Relaxed structures: Fm-3m ZrN(100) on R-3m BaGeF6(10-10)

5 cells of ZrN(100) on 1 of BaGeF6(10-10), with [031] along [0001]; the film is strained by +0.4% and −2.5% in the plane and +0.6% along its normal. The learned potential PET-MAD placed the film on the substrate, for up to three pairs of terminations. DFT then relaxed up to 6 Å on each side of the interface, with the rest of the substrate held and the rest of the film rigid, and the same atoms of each slab alone.

The strained slab of Fm-3m ZrN(100) alone (30 N and 30 Zr atoms), relaxed in r2SCAN+rVV10:
60
Lattice="7.0581 0 0 0 7.2708 0 0 0 25.6" pbc="T T F"
N 3.557 0.679 7.008
N 6.38 2.134 7.008
N 2.145 3.588 7.008
N 4.968 5.042 7.007
N 0.734 6.496 7.008
Zr 1.439 1.407 7.156
Zr 4.263 2.861 7.156
Zr 0.028 4.315 7.156
Zr 2.851 5.769 7.156
Zr 5.674 7.223 7.156
N 1.439 1.407 9.318
N 4.262 2.861 9.319
N 0.028 4.315 9.319
N 2.851 5.769 9.319
N 5.674 7.223 9.319
Zr 3.557 0.68 9.38
Zr 6.38 2.134 9.38
Zr 2.145 3.588 9.38
Zr 4.968 5.042 9.38
Zr 0.733 6.496 9.38
N 3.557 0.68 11.649
Zr 1.439 1.407 11.649
N 6.38 2.134 11.649
Zr 4.262 2.861 11.649
N 2.145 3.588 11.649
Zr 0.027 4.315 11.649
N 4.968 5.042 11.649
Zr 2.851 5.769 11.649
N 0.733 6.496 11.649
Zr 5.674 7.223 11.649
Zr 3.557 0.68 13.952
N 1.439 1.407 13.952
Zr 6.38 2.134 13.952
N 4.262 2.861 13.952
Zr 2.145 3.588 13.952
N 0.027 4.315 13.952
Zr 4.968 5.042 13.952
N 2.851 5.769 13.952
Zr 0.733 6.496 13.952
N 5.674 7.223 13.952
Zr 1.438 1.406 16.237
Zr 4.261 2.86 16.237
Zr 0.026 4.314 16.237
Zr 2.85 5.768 16.237
Zr 5.673 7.222 16.237
N 3.557 0.679 16.269
N 6.38 2.133 16.269
N 2.146 3.587 16.269
N 4.969 5.042 16.269
N 0.734 6.496 16.269
Zr 3.557 0.68 18.43
Zr 6.38 2.135 18.43
Zr 2.145 3.589 18.43
Zr 4.968 5.043 18.43
Zr 0.734 6.497 18.43
N 1.441 1.408 18.642
N 4.264 2.862 18.642
N 0.029 4.316 18.642
N 2.853 5.771 18.642
N 5.676 7.225 18.642
